Relaxed crystal structures

Ta36SnSi17C18 (P-6m2), relaxed in r2SCAN:
{"group": "P-6m2", "cell": {"a": 9.66, "c": 12.317}, "sites": [["Sn", "1a", 0, 0, 0], ["Si", "1c", "1/3", "2/3", 0], ["Si", "1e", "2/3", "1/3", 0], ["Si", "6l", 0.3298, -0.005, 0], ["Ta", "6n", 0.1145, -0.1145, 0.1609], ["Ta", "6n", 0.4442, -0.4442, 0.1541], ["Ta", "6n", 0.7788, -0.7788, 0.1521], ["C", "6n", 0.2237, -0.2237, 0.2533], ["C", "6n", 0.5558, -0.5558, 0.2491], ["C", "6n", 0.8885, -0.8885, 0.2527], ["Ta", "2g", 0, 0, 0.3495], ["Ta", "2h", "1/3", "2/3", 0.3487], ["Ta", "2i", "2/3", "1/3", 0.3444], ["Ta", "12o", 0.3354, 0.0015, 0.3485], ["Si", "3k", 0.1123, -0.1123, 0.5], ["Si", "3k", 0.4451, -0.4451, 0.5], ["Si", "3k", 0.7759, -0.7759, 0.5]]}

Ta36SnSi17C18 (P-6m2), relaxed in PBEsol:
{"group": "P-6m2", "cell": {"a": 9.561, "c": 12.388}, "sites": [["Sn", "1a", 0, 0, 0], ["Si", "1c", "1/3", "2/3", 0], ["Si", "1e", "2/3", "1/3", 0], ["Si", "6l", 0.33, -0.0053, 0], ["Ta", "6n", 0.1142, -0.1142, 0.1611], ["Ta", "6n", 0.4441, -0.4441, 0.1549], ["Ta", "6n", 0.7787, -0.7787, 0.1526], ["C", "6n", 0.2237, -0.2237, 0.2533], ["C", "6n", 0.5557, -0.5557, 0.2491], ["C", "6n", 0.8885, -0.8885, 0.2525], ["Ta", "2g", 0, 0, 0.349], ["Ta", "2h", "1/3", "2/3", 0.3485], ["Ta", "2i", "2/3", "1/3", 0.3438], ["Ta", "12o", 0.3353, 0.0014, 0.3477], ["Si", "3k", 0.1124, -0.1124, 0.5], ["Si", "3k", 0.4453, -0.4453, 0.5], ["Si", "3k", 0.7758, -0.7758, 0.5]]}

Ta36InSi17C18 (P-6m2), relaxed in r2SCAN:
{"group": "P-6m2", "cell": {"a": 9.637, "c": 12.367}, "sites": [["In", "1a", 0, 0, 0], ["Si", "1c", "1/3", "2/3", 0], ["Si", "1e", "2/3", "1/3", 0], ["Si", "6l", 0.3255, -0.0074, 0], ["Ta", "6n", 0.1143, -0.1143, 0.163], ["Ta", "6n", 0.4443, -0.4443, 0.1537], ["Ta", "6n", 0.7793, -0.7793, 0.1517], ["C", "6n", 0.2237, -0.2237, 0.2534], ["C", "6n", 0.5558, -0.5558, 0.2484], ["C", "6n", 0.8884, -0.8884, 0.2539], ["Ta", "2g", 0, 0, 0.3513], ["Ta", "2h", "1/3", "2/3", 0.3479], ["Ta", "2i", "2/3", "1/3", 0.3433], ["Ta", "12o", 0.3361, 0.0017, 0.3488], ["Si", "3k", 0.1132, -0.1132, 0.5], ["Si", "3k", 0.4445, -0.4445, 0.5], ["Si", "3k", 0.7751, -0.7751, 0.5]]}

MgTa36Si17C18 (P-6m2), relaxed in r2SCAN:
{"group": "P-6m2", "cell": {"a": 9.597, "c": 12.42}, "sites": [["Mg", "1a", 0, 0, 0], ["Si", "1c", "1/3", "2/3", 0], ["Si", "1e", "2/3", "1/3", 0], ["Si", "6l", 0.3203, -0.008, 0], ["Ta", "6n", 0.1129, -0.1129, 0.1637], ["Ta", "6n", 0.4445, -0.4445, 0.1525], ["Ta", "6n", 0.7798, -0.7798, 0.1515], ["C", "6n", 0.223, -0.223, 0.2525], ["C", "6n", 0.5558, -0.5558, 0.2479], ["C", "6n", 0.8882, -0.8882, 0.2554], ["Ta", "2g", 0, 0, 0.3535], ["Ta", "2h", "1/3", "2/3", 0.3463], ["Ta", "2i", "2/3", "1/3", 0.3431], ["Ta", "12o", 0.3366, 0.0015, 0.3492], ["Si", "3k", 0.1141, -0.1141, 0.5], ["Si", "3k", 0.4431, -0.4431, 0.5], ["Si", "3k", 0.7749, -0.7749, 0.5]]}

Ta36CdSi17C18 (P-6m2), relaxed in r2SCAN:
{"group": "P-6m2", "cell": {"a": 9.623, "c": 12.387}, "sites": [["Cd", "1a", 0, 0, 0], ["Si", "1c", "1/3", "2/3", 0], ["Si", "1e", "2/3", "1/3", 0], ["Si", "6l", 0.3228, -0.009, 0], ["Ta", "6n", 0.1139, -0.1139, 0.1636], ["Ta", "6n", 0.4444, -0.4444, 0.1535], ["Ta", "6n", 0.7796, -0.7796, 0.1515], ["C", "6n", 0.2234, -0.2234, 0.2533], ["C", "6n", 0.5558, -0.5558, 0.2481], ["C", "6n", 0.8883, -0.8883, 0.2543], ["Ta", "2g", 0, 0, 0.3522], ["Ta", "2h", "1/3", "2/3", 0.3476], ["Ta", "2i", "2/3", "1/3", 0.3427], ["Ta", "12o", 0.3364, 0.0018, 0.349], ["Si", "3k", 0.1137, -0.1137, 0.5], ["Si", "3k", 0.4441, -0.4441, 0.5], ["Si", "3k", 0.7747, -0.7747, 0.5]]}

Ta36HgSi17C18 (P-6m2), relaxed in r2SCAN:
{"group": "P-6m2", "cell": {"a": 9.633, "c": 12.372}, "sites": [["Hg", "1a", 0, 0, 0], ["Si", "1c", "1/3", "2/3", 0], ["Si", "1e", "2/3", "1/3", 0], ["Si", "6l", 0.3246, -0.0093, 0], ["Ta", "6n", 0.1144, -0.1144, 0.1631], ["Ta", "6n", 0.4443, -0.4443, 0.1542], ["Ta", "6n", 0.7796, -0.7796, 0.1513], ["C", "6n", 0.2235, -0.2235, 0.2538], ["C", "6n", 0.5559, -0.5559, 0.2483], ["C", "6n", 0.8884, -0.8884, 0.2535], ["Ta", "2g", 0, 0, 0.3514], ["Ta", "2h", "1/3", "2/3", 0.3483], ["Ta", "2i", "2/3", "1/3", 0.3429], ["Ta", "12o", 0.336, 0.0019, 0.349], ["Si", "3k", 0.1133, -0.1133, 0.5], ["Si", "3k", 0.4445, -0.4445, 0.5], ["Si", "3k", 0.7749, -0.7749, 0.5]]}

TiTa35InSi17C18 (P3m1), relaxed in r2SCAN:
{"group": "P3m1", "cell": {"a": 9.619, "c": 12.392}, "sites": [["In", "1a", 0, 0, 0], ["Si", "1b", "1/3", "2/3", 0.0003], ["Si", "1c", "2/3", "1/3", 0], ["Si", "6e", 0.3258, -0.0073, 0.0001], ["Ta", "3d", 0.1138, -0.1138, 0.1632], ["Ta", "3d", 0.4443, -0.4443, 0.1539], ["Ta", "3d", 0.7791, -0.7791, 0.1519], ["Ta", "3d", 0.1145, -0.1145, 0.8374], ["Ta", "3d", 0.4443, -0.4443, 0.8461], ["Ta", "3d", 0.7792, -0.7792, 0.8483], ["C", "3d", 0.2235, -0.2235, 0.2536], ["C", "3d", 0.5558, -0.5558, 0.2487], ["C", "3d", 0.8893, -0.8893, 0.2545], ["C", "3d", 0.2237, -0.2237, 0.7465], ["C", "3d", 0.5557, -0.5557, 0.7511], ["C", "3d", 0.8881, -0.8881, 0.7466], ["Ti", "1a", 0, 0, 0.3487], ["Ta", "1a", 0, 0, 0.6504], ["Ta", "1b", "1/3", "2/3", 0.3482], ["Ta", "1b", "1/3", "2/3", 0.6519], ["Ta", "1c", "2/3", "1/3", 0.3437], ["Ta", "1c", "2/3", "1/3", 0.6565], ["Ta", "6e", 0.3357, 0.0018, 0.3487], ["Ta", "6e", 0.3355, 0.0013, 0.6511], ["Si", "3d", 0.1106, -0.1106, 0.4994], ["Si", "3d", 0.4446, -0.4446, 0.4999], ["Si", "3d", 0.7755, -0.7755, 0.4999]]}

Ta36InSi17C18 (R3m), relaxed in r2SCAN:
{"group": "R3m", "cell": {"a": 9.634, "c": 37.123}, "sites": [["In", "3a", 0, 0, 0], ["Si", "3a", 0, 0, 0.3333], ["Si", "3a", 0, 0, 0.6667], ["Si", "18c", 0.3265, -0.0065, 0], ["Ta", "9b", 0.1145, -0.1145, 0.0542], ["Ta", "9b", 0.4445, -0.4445, 0.0513], ["Ta", "9b", 0.7791, -0.7791, 0.0509], ["Ta", "9b", 0.1147, -0.1147, 0.9459], ["Ta", "9b", 0.4443, -0.4443, 0.9487], ["Ta", "9b", 0.7791, -0.7791, 0.9493], ["C", "9b", 0.2238, -0.2238, 0.0844], ["C", "9b", 0.5561, -0.5561, 0.0831], ["C", "9b", 0.8883, -0.8883, 0.0845], ["C", "9b", 0.2239, -0.2239, 0.9155], ["C", "9b", 0.5558, -0.5558, 0.917], ["C", "9b", 0.8883, -0.8883, 0.9157], ["Ta", "3a", 0, 0, 0.1167], ["Ta", "3a", 0, 0, 0.8836], ["Ta", "3a", 0, 0, 0.449], ["Ta", "3a", 0, 0, 0.2171], ["Ta", "3a", 0, 0, 0.7819], ["Ta", "3a", 0, 0, 0.5518], ["Ta", "18c", 0.3354, 0.0008, 0.1162], ["Ta", "18c", 0.3353, 0.0013, 0.8838], ["Si", "9b", 0.1122, -0.1122, 0.1664], ["Si", "9b", 0.4433, -0.4433, 0.1669], ["Si", "9b", 0.7778, -0.7778, 0.1667]]}

Ta36TlSi17C18 (P-6m2), relaxed in r2SCAN:
{"group": "P-6m2", "cell": {"a": 9.651, "c": 12.35}, "sites": [["Tl", "1a", 0, 0, 0], ["Si", "1c", "1/3", "2/3", 0], ["Si", "1e", "2/3", "1/3", 0], ["Si", "6l", 0.3267, -0.0082, 0], ["Ta", "6n", 0.1151, -0.1151, 0.1633], ["Ta", "6n", 0.4441, -0.4441, 0.1544], ["Ta", "6n", 0.7793, -0.7793, 0.1515], ["C", "6n", 0.2238, -0.2238, 0.2541], ["C", "6n", 0.5558, -0.5558, 0.2485], ["C", "6n", 0.8884, -0.8884, 0.2534], ["Ta", "2g", 0, 0, 0.3507], ["Ta", "2h", "1/3", "2/3", 0.3486], ["Ta", "2i", "2/3", "1/3", 0.3431], ["Ta", "12o", 0.3361, 0.002, 0.3489], ["Si", "3k", 0.113, -0.113, 0.5], ["Si", "3k", 0.4449, -0.4449, 0.5], ["Si", "3k", 0.775, -0.775, 0.5]]}

Ta36InSi17C18 (Cm), relaxed in r2SCAN:
{"group": "Cm", "cell": {"a": 16.601, "b": 9.589, "c": 12.551, "beta": 90.03}, "sites": [["Ta", "2a", 0.998, 0, 0.998], ["Si", "2a", 0.3822, 0, 0.0016], ["Si", "2a", 0.7193, 0, 0.0008], ["Si", "4b", 0.0451, 0.3091, 0.0013], ["Si", "4b", 0.3844, 0.3226, 0.0003], ["Si", "4b", 0.7223, 0.3186, 0.9952], ["In", "2a", 0.1434, 0, 0.1127], ["Ta", "2a", 0.4933, 0, 0.1537], ["Ta", "2a", 0.831, 0, 0.1526], ["Ta", "4b", 0.1593, 0.3342, 0.1559], ["Ta", "4b", 0.494, 0.3313, 0.1712], ["Ta", "4b", 0.8285, 0.3347, 0.1582], ["Ta", "2a", 0.1594, 0, 0.8465], ["Ta", "2a", 0.4933, 0, 0.8472], ["Ta", "2a", 0.8312, 0, 0.8469], ["Ta", "4b", 0.1597, 0.3338, 0.8467], ["Ta", "4b", 0.4928, 0.3312, 0.8303], ["Ta", "4b", 0.8282, 0.3333, 0.8434], ["C", "2a", 0.2705, 0, 0.2498], ["C", "2a", 0.6042, 0, 0.2509], ["C", "2a", 0.9386, 0, 0.2622], ["C", "4b", 0.2715, 0.3341, 0.2495], ["C", "4b", 0.604, 0.3285, 0.2593], ["C", "4b", 0.9379, 0.3375, 0.2573], ["C", "2a", 0.2694, 0, 0.7515], ["C", "2a", 0.6047, 0, 0.7509], ["C", "2a", 0.938, 0, 0.7387], ["C", "4b", 0.2717, 0.3351, 0.751], ["C", "4b", 0.6056, 0.3332, 0.7466], ["C", "4b", 0.9376, 0.3375, 0.7436], ["Ta", "2a", 0.053, 0, 0.3568], ["Ta", "2a", 0.3828, 0, 0.3501], ["Ta", "2a", 0.7163, 0, 0.3456], ["Ta", "4b", 0.0492, 0.3399, 0.3533], ["Ta", "4b", 0.38, 0.3328, 0.3525], ["Ta", "4b", 0.7155, 0.3362, 0.3448], ["Ta", "2a", 0.0514, 0, 0.6458], ["Ta", "2a", 0.3806, 0, 0.6527], ["Ta", "2a", 0.7161, 0, 0.6553], ["Ta", "4b", 0.0505, 0.3364, 0.6498], ["Ta", "4b", 0.3803, 0.3327, 0.6484], ["Ta", "4b", 0.7161, 0.3329, 0.6554], ["Si", "2a", 0.1659, 0, 0.5007], ["Si", "2a", 0.4908, 0, 0.5025], ["Si", "2a", 0.8235, 0, 0.5003], ["Si", "4b", 0.1639, 0.3341, 0.5007], ["Si", "4b", 0.4926, 0.3298, 0.5012], ["Si", "4b", 0.8236, 0.3343, 0.5004]]}

Ta36InSi17C18 (P-6m2), relaxed in r2SCAN:
{"group": "P-6m2", "cell": {"a": 9.543, "c": 12.58}, "sites": [["In", "1a", 0, 0, 0], ["Si", "1c", "1/3", "2/3", 0], ["Si", "1e", "2/3", "1/3", 0], ["Si", "6l", 0.3236, -0.0079, 0], ["Ta", "6n", 0.1127, -0.1127, 0.1642], ["Ta", "6n", 0.4441, -0.4441, 0.1533], ["Ta", "6n", 0.7791, -0.7791, 0.1515], ["C", "2g", 0, 0, 0.2584], ["C", "2h", "1/3", "2/3", 0.2534], ["C", "2i", "2/3", "1/3", 0.2498], ["C", "12o", 0.3353, 0.0006, 0.2545], ["Ta", "6n", 0.2232, -0.2232, 0.3493], ["Ta", "6n", 0.5561, -0.5561, 0.3463], ["Ta", "6n", 0.888, -0.888, 0.3513], ["Si", "3k", 0.1124, -0.1124, 0.5], ["Si", "3k", 0.446, -0.446, 0.5], ["Si", "3k", 0.775, -0.775, 0.5]]}

Ta36Si17C18Sb (P-6m2), relaxed in r2SCAN:
{"group": "P-6m2", "cell": {"a": 9.691, "c": 12.247}, "sites": [["Sb", "1a", 0, 0, 0], ["Si", "1c", "1/3", "2/3", 0], ["Si", "1e", "2/3", "1/3", 0], ["Si", "6l", 0.3341, -0.0033, 0], ["Ta", "6n", 0.1149, -0.1149, 0.1581], ["Ta", "6n", 0.4442, -0.4442, 0.1547], ["Ta", "6n", 0.7783, -0.7783, 0.1522], ["C", "6n", 0.2237, -0.2237, 0.2532], ["C", "6n", 0.5558, -0.5558, 0.2497], ["C", "6n", 0.8885, -0.8885, 0.2509], ["Ta", "2g", 0, 0, 0.3475], ["Ta", "2h", "1/3", "2/3", 0.3495], ["Ta", "2i", "2/3", "1/3", 0.3455], ["Ta", "12o", 0.3344, 0.0012, 0.3481], ["Si", "3k", 0.1112, -0.1112, 0.5], ["Si", "3k", 0.4458, -0.4458, 0.5], ["Si", "3k", 0.7765, -0.7765, 0.5]]}

Ta36AgSi17C18 (P-6m2), relaxed in r2SCAN:
{"group": "P-6m2", "cell": {"a": 9.61, "c": 12.395}, "sites": [["Ag", "1a", 0, 0, 0], ["Si", "1c", "1/3", "2/3", 0], ["Si", "1e", "2/3", "1/3", 0], ["Si", "6l", 0.3203, -0.0098, 0], ["Ta", "6n", 0.1131, -0.1131, 0.1633], ["Ta", "6n", 0.4445, -0.4445, 0.1532], ["Ta", "6n", 0.7796, -0.7796, 0.1514], ["C", "6n", 0.223, -0.223, 0.2526], ["C", "6n", 0.5558, -0.5558, 0.2481], ["C", "6n", 0.8883, -0.8883, 0.2544], ["Ta", "2g", 0, 0, 0.3527], ["Ta", "2h", "1/3", "2/3", 0.3473], ["Ta", "2i", "2/3", "1/3", 0.3427], ["Ta", "12o", 0.3363, 0.0017, 0.349], ["Si", "3k", 0.1139, -0.1139, 0.5], ["Si", "3k", 0.4437, -0.4437, 0.5], ["Si", "3k", 0.7747, -0.7747, 0.5]]}

Ta36AuSi17C18 (P-6m2), relaxed in r2SCAN:
{"group": "P-6m2", "cell": {"a": 9.617, "c": 12.386}, "sites": [["Au", "1a", 0, 0, 0], ["Si", "1c", "1/3", "2/3", 0], ["Si", "1e", "2/3", "1/3", 0], ["Si", "6l", 0.3217, -0.0103, 0], ["Ta", "6n", 0.1132, -0.1132, 0.1628], ["Ta", "6n", 0.4444, -0.4444, 0.1538], ["Ta", "6n", 0.7795, -0.7795, 0.1513], ["C", "6n", 0.223, -0.223, 0.253], ["C", "6n", 0.5558, -0.5558, 0.2481], ["C", "6n", 0.8883, -0.8883, 0.2538], ["Ta", "2g", 0, 0, 0.3521], ["Ta", "2h", "1/3", "2/3", 0.3477], ["Ta", "2i", "2/3", "1/3", 0.3427], ["Ta", "12o", 0.336, 0.0017, 0.3489], ["Si", "3k", 0.1136, -0.1136, 0.5], ["Si", "3k", 0.4441, -0.4441, 0.5], ["Si", "3k", 0.7747, -0.7747, 0.5]]}

Ta36AuSi17C18 (R3m), relaxed in r2SCAN:
{"group": "R3m", "cell": {"a": 9.62, "c": 37.137}, "sites": [["Au", "3a", 0, 0, -0.0001], ["Si", "3a", 0, 0, 0.3333], ["Si", "3a", 0, 0, 0.6667], ["Si", "18c", 0.323, -0.009, 0], ["Ta", "9b", 0.1135, -0.1135, 0.054], ["Ta", "9b", 0.4445, -0.4445, 0.0512], ["Ta", "9b", 0.7791, -0.7791, 0.0506], ["Ta", "9b", 0.1137, -0.1137, 0.946], ["Ta", "9b", 0.4442, -0.4442, 0.9486], ["Ta", "9b", 0.7792, -0.7792, 0.9494], ["C", "9b", 0.2231, -0.2231, 0.0841], ["C", "9b", 0.5561, -0.5561, 0.0831], ["C", "9b", 0.8881, -0.8881, 0.0844], ["C", "9b", 0.2234, -0.2234, 0.9156], ["C", "9b", 0.5558, -0.5558, 0.917], ["C", "9b", 0.8882, -0.8882, 0.9157], ["Ta", "3a", 0, 0, 0.1168], ["Ta", "3a", 0, 0, 0.8834], ["Ta", "3a", 0, 0, 0.4488], ["Ta", "3a", 0, 0, 0.217], ["Ta", "3a", 0, 0, 0.7819], ["Ta", "3a", 0, 0, 0.5517], ["Ta", "18c", 0.3352, 0.0008, 0.1163], ["Ta", "18c", 0.3351, 0.0013, 0.8837], ["Si", "9b", 0.1121, -0.1121, 0.1664], ["Si", "9b", 0.443, -0.443, 0.1668], ["Si", "9b", 0.7777, -0.7777, 0.1667]]}

Ta36AuSi17C18 (P-6m2), relaxed in r2SCAN:
{"group": "P-6m2", "cell": {"a": 9.52, "c": 12.611}, "sites": [["Au", "1a", 0, 0, 0], ["Si", "1c", "1/3", "2/3", 0], ["Si", "1e", "2/3", "1/3", 0], ["Si", "6l", 0.3189, -0.0095, 0], ["Ta", "6n", 0.112, -0.112, 0.1639], ["Ta", "6n", 0.4442, -0.4442, 0.1537], ["Ta", "6n", 0.7788, -0.7788, 0.1518], ["C", "2g", 0, 0, 0.2576], ["C", "2h", "1/3", "2/3", 0.2534], ["C", "2i", "2/3", "1/3", 0.2504], ["C", "12o", 0.3346, 0, 0.2545], ["Ta", "6n", 0.2232, -0.2232, 0.3499], ["Ta", "6n", 0.5561, -0.5561, 0.3463], ["Ta", "6n", 0.8881, -0.8881, 0.3516], ["Si", "3k", 0.1123, -0.1123, 0.5], ["Si", "3k", 0.4463, -0.4463, 0.5], ["Si", "3k", 0.7749, -0.7749, 0.5]]}
